Relaxed structures from a DFT study of the reaction Mg (adatom) + In (top layer) → Mg (top layer) + In (adatom) (an adatom's exchange into the top layer) on clean InP(110)

They can include metastable forms and reference structures, such as a clean host or a free molecule. Learned potentials proposed many of the starting structures, and made any amorphous part.

A slab (H12In30MgP30), relaxed in r2SCAN+rVV10 with the first 24 atoms held:
73
Lattice="12.4857 0 0 0 11.7716 0 0 0 22.5" pbc="T T F"
H 0 1.01 6
H 4.162 1.01 6
H 8.324 1.01 6
H 0 6.896 6
H 4.162 6.896 6
H 8.324 6.896 6
H 2.081 3.589 6.261
H 6.243 3.589 6.261
H 10.405 3.589 6.261
H 2.081 9.475 6.261
H 6.243 9.475 6.261
H 10.405 9.475 6.261
In 0 0 7.429
In 4.162 0 7.429
In 8.324 0 7.429
P 2.081 4.414 7.429
P 6.243 4.414 7.429
P 10.405 4.414 7.429
In 0 5.886 7.429
In 4.162 5.886 7.429
In 8.324 5.886 7.429
P 2.081 10.3 7.429
P 6.243 10.3 7.429
P 10.405 10.3 7.429
P 0 1.417 9.505
P 4.17 1.386 9.539
P 8.316 1.386 9.539
In 2.097 2.872 9.484
In 6.243 2.876 9.491
In 10.388 2.872 9.484
P 0 7.267 9.53
P 4.17 7.27 9.543
P 8.316 7.27 9.543
In 2.08 8.735 9.464
In 10.406 8.735 9.464
In 6.243 8.753 9.48
In 0 11.683 11.521
P 2.098 4.312 11.589
P 6.243 4.277 11.633
P 10.387 4.312 11.589
In 0 5.774 11.587
In 4.175 5.789 11.605
In 8.311 5.789 11.605
P 2.081 10.204 11.564
P 6.243 10.183 11.61
P 10.405 10.203 11.564
In 4.168 11.679 11.595
In 8.318 11.679 11.595
P 0 1.521 13.525
In 2.013 8.677 13.626
In 10.473 8.677 13.626
P 4.115 1.374 13.699
P 8.37 1.374 13.699
P 0 7.147 13.702
P 4.143 7.262 13.709
P 8.343 7.262 13.71
In 6.243 8.702 13.729
In 6.243 2.818 13.794
In 2.071 2.987 13.806
In 10.414 2.986 13.806
In 0 11.472 15.16
In 4.203 11.245 15.339
In 8.283 11.245 15.339
In 4.124 5.349 15.392
In 8.362 5.349 15.392
P 1.971 10.075 15.857
P 10.515 10.075 15.857
P 6.243 4.138 15.983
P 2.044 4.155 16.036
P 10.442 4.155 16.036
In 0 5.766 16.042
P 6.243 9.946 16.01
Mg 0 8.462 16.645

A slab (H12In30MgP30), relaxed in r2SCAN+rVV10 with the first 24 atoms held:
73
Lattice="12.4857 0 0 0 11.7716 0 0 0 22.5" pbc="T T F"
H 0 1.01 6
H 4.162 1.01 6
H 8.324 1.01 6
H 0 6.896 6
H 4.162 6.896 6
H 8.324 6.896 6
H 2.081 3.589 6.261
H 6.243 3.589 6.261
H 10.405 3.589 6.261
H 2.081 9.475 6.261
H 6.243 9.475 6.261
H 10.405 9.475 6.261
In 0 0 7.429
In 4.162 0 7.429
In 8.324 0 7.429
P 2.081 4.414 7.429
P 6.243 4.414 7.429
P 10.405 4.414 7.429
In 0 5.886 7.429
In 4.162 5.886 7.429
In 8.324 5.886 7.429
P 2.081 10.3 7.429
P 6.243 10.3 7.429
P 10.405 10.3 7.429
In 6.239 8.71 9.425
P 4.143 1.404 9.527
P 8.332 1.401 9.511
In 2.057 2.868 9.484
In 6.238 2.858 9.459
In 10.404 2.884 9.493
P 0.022 7.271 9.543
P 4.154 7.259 9.547
In 10.419 8.732 9.47
In 2.097 8.763 9.49
P 12.469 1.374 9.55
P 8.333 7.263 9.561
P 6.231 10.263 11.449
P 6.226 4.3 11.537
In 8.386 11.631 11.506
P 2.057 4.292 11.61
P 10.386 4.316 11.614
In 4.141 5.757 11.601
In 12.468 5.786 11.601
P 10.429 10.121 11.617
P 2.109 10.199 11.624
In 0.006 11.66 11.612
In 4.158 11.759 11.621
In 8.286 5.795 11.652
In 6.201 8.75 13.445
P 8.373 1.372 13.537
P 0.06 1.395 13.693
P 4.297 1.514 13.718
P 4.158 7.219 13.699
P 12.443 7.231 13.717
In 2.069 8.687 13.731
In 2.142 2.923 13.802
In 10.431 2.857 13.758
In 6.436 3.05 13.792
In 10.314 8.637 13.759
P 8.196 7.172 13.854
In 8.473 11.319 15.194
In 0.006 11.245 15.314
In 4.059 11.329 15.266
In 12.345 5.327 15.405
In 7.78 4.924 15.483
P 6.28 10.165 15.688
In 4.155 5.661 15.784
P 10.221 4.08 15.976
P 2.068 4.198 16.019
P 2.089 9.989 15.969
P 10.41 9.983 15.974
Mg 6.847 7.839 16.345
P 6.147 5.735 17.323

A slab (H12In30MgP30), relaxed in r2SCAN+rVV10 with the first 24 atoms held:
73
Lattice="12.4857 0 0 0 11.7716 0 0 0 22.5" pbc="T T F"
H 0 1.01 6
H 4.162 1.01 6
H 8.324 1.01 6
H 0 6.896 6
H 4.162 6.896 6
H 8.324 6.896 6
H 2.081 3.589 6.261
H 6.243 3.589 6.261
H 10.405 3.589 6.261
H 2.081 9.475 6.261
H 6.243 9.475 6.261
H 10.405 9.475 6.261
In 0 0 7.429
In 4.162 0 7.429
In 8.324 0 7.429
P 2.081 4.414 7.429
P 6.243 4.414 7.429
P 10.405 4.414 7.429
In 0 5.886 7.429
In 4.162 5.886 7.429
In 8.324 5.886 7.429
P 2.081 10.3 7.429
P 6.243 10.3 7.429
P 10.405 10.3 7.429
P 4.162 1.417 9.506
P 8.332 1.386 9.539
P 12.477 1.386 9.539
In 2.064 2.871 9.483
In 6.26 2.871 9.483
In 10.405 2.876 9.491
P 4.162 7.267 9.531
P 8.332 7.271 9.544
P 12.478 7.27 9.544
In 2.082 8.736 9.465
In 6.243 8.736 9.464
In 10.405 8.754 9.481
In 4.162 11.683 11.521
P 2.063 4.311 11.589
P 6.262 4.311 11.588
P 10.405 4.277 11.634
In 4.162 5.769 11.583
In 8.337 5.789 11.604
In 12.473 5.789 11.605
P 2.081 10.203 11.565
P 6.243 10.204 11.564
P 10.406 10.185 11.611
In 8.33 11.68 11.595
In 12.481 11.68 11.595
P 4.161 1.521 13.525
In 2.148 8.676 13.627
In 6.175 8.676 13.625
P 0.047 1.375 13.701
P 8.278 1.372 13.701
P 4.162 7.148 13.693
P 0.018 7.262 13.71
P 8.306 7.262 13.71
In 10.405 8.703 13.729
In 10.405 2.818 13.794
In 2.091 2.988 13.807
In 6.234 2.985 13.805
In 4.161 11.471 15.159
In 8.363 11.242 15.34
In 12.443 11.245 15.34
In 8.29 5.347 15.388
In 0.039 5.35 15.393
P 2.189 10.078 15.86
P 6.129 10.073 15.858
P 10.407 4.137 15.985
P 2.122 4.161 16.036
P 6.205 4.16 16.032
In 4.165 5.773 16.022
P 10.404 9.946 16.012
Mg 4.163 8.465 16.655

A slab (H12In30MgP30), relaxed in r2SCAN+rVV10 with the first 24 atoms held:
73
Lattice="12.4857 0 0 0 11.7716 0 0 0 25" pbc="T T F"
H 0 1.01 6
H 4.162 1.01 6
H 8.324 1.01 6
H 0 6.896 6
H 4.162 6.896 6
H 8.324 6.896 6
H 2.081 3.589 6.261
H 6.243 3.589 6.261
H 10.405 3.589 6.261
H 2.081 9.475 6.261
H 6.243 9.475 6.261
H 10.405 9.475 6.261
In 0 0 7.429
In 4.162 0 7.429
In 8.324 0 7.429
P 2.081 4.414 7.429
P 6.243 4.414 7.429
P 10.405 4.414 7.429
In 0 5.886 7.429
In 4.162 5.886 7.429
In 8.324 5.886 7.429
P 2.081 10.3 7.429
P 6.243 10.3 7.429
P 10.405 10.3 7.429
P 0.003 1.416 9.506
P 4.171 1.385 9.54
P 8.315 1.388 9.536
In 2.099 2.873 9.485
In 6.242 2.876 9.491
In 10.391 2.869 9.482
P 0.002 7.268 9.53
P 4.171 7.269 9.545
P 8.315 7.271 9.543
In 2.082 8.734 9.463
In 10.406 8.734 9.464
In 6.241 8.754 9.481
In 0.003 11.682 11.52
P 2.099 4.313 11.591
P 6.243 4.276 11.633
P 10.387 4.31 11.585
In -0.001 5.773 11.583
In 4.175 5.79 11.608
In 8.312 5.786 11.6
P 2.083 10.202 11.563
P 6.245 10.187 11.609
P 10.406 10.204 11.563
In 4.168 11.68 11.597
In 8.321 11.682 11.591
P 0 1.52 13.524
In 2.014 8.676 13.625
In 10.471 8.676 13.623
P 4.114 1.377 13.7
P 8.37 1.373 13.699
P 0 7.147 13.697
P 4.144 7.263 13.71
P 8.343 7.262 13.705
In 6.244 8.703 13.726
In 6.244 2.819 13.794
In 2.069 2.988 13.809
In 10.412 2.984 13.802
In 0.002 11.471 15.158
In 4.207 11.244 15.335
In 8.286 11.243 15.339
In 4.132 5.348 15.391
In 8.366 5.352 15.386
P 1.973 10.075 15.856
P 10.516 10.074 15.857
P 6.249 4.138 15.982
P 2.048 4.157 16.036
P 10.445 4.158 16.031
In 0.004 5.766 16.03
P 6.246 9.944 16.008
Mg 0.005 8.458 16.636

A slab (H12In30MgP30), relaxed in r2SCAN+rVV10 with the first 24 atoms held:
73
Lattice="12.4857 0 0 0 11.7716 0 0 0 25" pbc="T T F"
H 0 1.01 6
H 4.162 1.01 6
H 8.324 1.01 6
H 0 6.896 6
H 4.162 6.896 6
H 8.324 6.896 6
H 2.081 3.589 6.261
H 6.243 3.589 6.261
H 10.405 3.589 6.261
H 2.081 9.475 6.261
H 6.243 9.475 6.261
H 10.405 9.475 6.261
In 0 0 7.429
In 4.162 0 7.429
In 8.324 0 7.429
P 2.081 4.414 7.429
P 6.243 4.414 7.429
P 10.405 4.414 7.429
In 0 5.886 7.429
In 4.162 5.886 7.429
In 8.324 5.886 7.429
P 2.081 10.3 7.429
P 6.243 10.3 7.429
P 10.405 10.3 7.429
P 0.009 1.39 9.536
P 4.151 1.391 9.534
P 8.325 1.386 9.534
In 2.078 2.881 9.491
In 6.239 2.854 9.468
In 10.41 2.86 9.476
P 0.008 7.26 9.547
P 4.151 7.27 9.541
P 8.327 7.3 9.508
In 6.226 8.744 9.472
In 10.43 8.748 9.476
In 2.073 8.755 9.486
In 8.326 5.806 11.534
In 8.323 11.613 11.545
P 2.07 4.307 11.615
P 6.242 4.33 11.56
P 10.414 4.339 11.565
In 4.143 5.794 11.602
P 2.081 10.152 11.631
P 6.215 10.179 11.585
P 10.433 10.188 11.586
In 0.022 11.674 11.586
In 4.142 11.666 11.575
In 0.014 5.836 11.652
P 8.323 1.34 13.606
P 4.153 1.393 13.649
In 6.254 2.829 13.637
P 8.337 7.401 13.551
P 12.481 1.404 13.669
In 10.383 2.856 13.652
P 4.177 7.223 13.733
In 2.076 2.889 13.787
P 12.463 7.186 13.802
In 2.043 8.675 13.786
In 6.21 8.793 13.766
In 10.483 8.786 13.757
In 8.316 5.55 15.17
In 0 11.285 15.336
In 4.148 11.284 15.323
In 4.063 5.301 15.391
Mg 0.045 5.332 15.498
In 8.311 11.378 15.516
P 6.342 4.183 15.862
P 10.264 4.166 15.888
P 2.077 10.038 15.971
P 6.222 10.046 15.99
P 10.408 10.052 15.985
P 2.082 4.014 16.065
In 8.395 2.369 16.722
